Relaxed surfaces of ON3Sc4 (Pm-3m)

Miller indices refer to the conventional cell with roughly a = 4.5 Å. A slab's termination, or an adsorbate's site, needn't be the most stable one. Unless it was free, the lattice is the bulk crystal's, which may come from another functional.

A (100) slab with Sc4O2 beyond the crystal's formula (N12O6Sc20), relaxed in r2SCAN:
38
Lattice="6.3324 0 0 0 6.3324 0 0 0 23.8554" pbc="T T F"
N 0 3.166 7.434
O 0 0 7.479
Sc 1.525 1.641 7.54
Sc 4.807 1.641 7.54
O 3.166 3.166 7.479
Sc 1.525 4.691 7.54
Sc 4.807 4.691 7.54
Sc 0 0 9.705
N 1.587 1.579 9.655
N 4.745 1.579 9.655
Sc 0 3.166 9.741
Sc 3.166 3.166 9.705
N 1.587 4.753 9.655
N 4.745 4.753 9.655
Sc 3.166 0 9.771
O 0 0 11.928
N 3.166 0 11.928
Sc 1.572 1.594 11.928
Sc 4.76 1.594 11.928
N 0 3.166 11.928
O 3.166 3.166 11.928
Sc 1.572 4.739 11.928
Sc 4.76 4.739 11.928
Sc 0 0 14.15
Sc 3.166 0 14.084
Sc 0 3.166 14.114
Sc 3.166 3.166 14.15
N 1.587 1.579 14.2
N 4.745 1.579 14.2
N 1.587 4.753 14.2
N 4.745 4.753 14.2
Sc 1.525 1.641 16.315
Sc 4.807 1.641 16.315
Sc 1.525 4.691 16.315
Sc 4.807 4.691 16.315
O 0 0 16.377
N 0 3.166 16.421
O 3.166 3.166 16.377

A (100) slab with NSc8O3 beyond the crystal's formula (N16O8Sc28), relaxed in r2SCAN:
52
Lattice="6.3324 0 0 0 6.3324 0 0 0 28.333" pbc="T T F"
Sc 4.835 4.664 7.335
N 0.002 3.164 7.384
O 3.188 3.184 7.415
O 6.315 6.31 7.415
Sc 1.528 1.638 7.468
Sc 4.807 1.613 7.537
Sc 1.553 4.692 7.537
Sc 0.04 0.042 9.654
Sc 3.123 0.043 9.743
N 1.586 1.58 9.659
N 4.746 1.576 9.654
Sc 0.045 3.121 9.703
Sc 3.124 3.127 9.654
N 1.59 4.753 9.654
Sc 1.577 1.589 11.921
Sc 4.756 1.588 11.914
O 3.173 3.172 11.931
N 6.323 3.176 11.923
Sc 1.579 4.743 11.914
N 3.174 6.324 11.909
O 6.327 6.326 11.931
Sc 4.755 4.744 12.024
Sc 0 0 14.167
Sc 3.166 0 14.167
N 1.583 1.583 14.179
N 4.748 1.582 14.167
Sc 0 3.166 14.167
Sc 3.166 3.166 14.167
N 4.749 4.75 14.154
N 1.585 4.751 14.167
Sc 1.578 1.589 16.309
O 0.006 0.006 16.402
N 3.158 0.008 16.424
Sc 4.754 1.59 16.419
N 0.01 3.156 16.41
O 3.16 3.16 16.402
Sc 1.577 4.745 16.419
Sc 4.756 4.743 16.412
Sc 6.287 3.211 18.63
Sc 3.21 6.289 18.59
N 4.742 1.58 18.679
Sc 3.208 3.206 18.679
N 1.586 4.756 18.679
N 4.746 4.753 18.674
Sc 6.293 6.29 18.679
Sc 4.78 1.641 20.796
Sc 1.525 4.719 20.796
O 0.017 0.022 20.918
O 3.144 3.149 20.918
N 6.33 3.168 20.949
Sc 4.804 4.695 20.865
Sc 1.497 1.669 20.998

A (100) slab with N2Sc12O4 beyond the crystal's formula (N14O8Sc28), relaxed in r2SCAN:
50
Lattice="6.3324 0 0 0 6.3324 0 0 0 28.333" pbc="T T F"
O 6.328 0 7.403
Sc 4.823 1.642 7.429
N 0.011 3.166 7.369
O 3.199 3.166 7.408
Sc 4.823 4.69 7.429
Sc 1.543 1.64 7.488
Sc 1.543 4.693 7.488
Sc 0.06 0 9.646
Sc 3.092 3.166 9.646
Sc 3.076 0 9.744
N 1.588 1.577 9.653
Sc 0.078 3.166 9.691
N 1.588 4.755 9.653
N 3.186 0 11.896
O 6.321 0 11.918
Sc 1.577 1.591 11.921
O 3.178 3.166 11.921
N 6.309 3.166 11.907
Sc 1.577 4.741 11.921
Sc 4.755 1.588 12.018
Sc 4.755 4.744 12.018
Sc 0 0 14.167
Sc 3.166 0 14.167
N 1.584 1.583 14.174
N 4.749 1.583 14.159
Sc 0 3.166 14.167
Sc 3.166 3.166 14.167
N 1.584 4.749 14.174
N 4.749 4.749 14.159
Sc 1.578 1.588 16.315
Sc 1.578 4.744 16.315
O 0.011 0 16.415
N 3.146 0 16.437
Sc 4.756 1.591 16.412
N 0.023 3.166 16.426
O 3.155 3.166 16.412
Sc 4.756 4.741 16.412
Sc 3.256 0 18.589
Sc 6.254 3.166 18.643
Sc 6.272 0 18.687
N 4.744 1.577 18.68
Sc 3.24 3.166 18.687
N 4.744 4.755 18.68
Sc 4.789 1.64 20.845
Sc 4.789 4.693 20.845
O 0.005 0 20.93
Sc 1.51 1.642 20.904
O 3.134 3.166 20.925
Sc 1.51 4.69 20.904
N 6.321 3.166 20.964

A (100) slab with NSc2O beyond the crystal's formula (N7O3Sc10), relaxed in r2SCAN:
20
Lattice="4.4777 0 0 0 4.4777 0 0 0 23.8554" pbc="T T F"
N 2.239 2.239 7.413
O 0 0 7.496
Sc 2.239 0 7.555
Sc 0 2.239 7.555
Sc 0 0 9.729
N 2.239 0 9.657
N 0 2.239 9.657
Sc 2.239 2.239 9.723
O 0 0 11.928
Sc 2.239 0 11.928
Sc 0 2.239 11.928
N 2.239 2.239 11.928
Sc 0 0 14.126
Sc 2.239 2.239 14.133
N 2.239 0 14.199
N 0 2.239 14.199
Sc 2.239 0 16.3
Sc 0 2.239 16.3
O 0 0 16.359
N 2.239 2.239 16.443
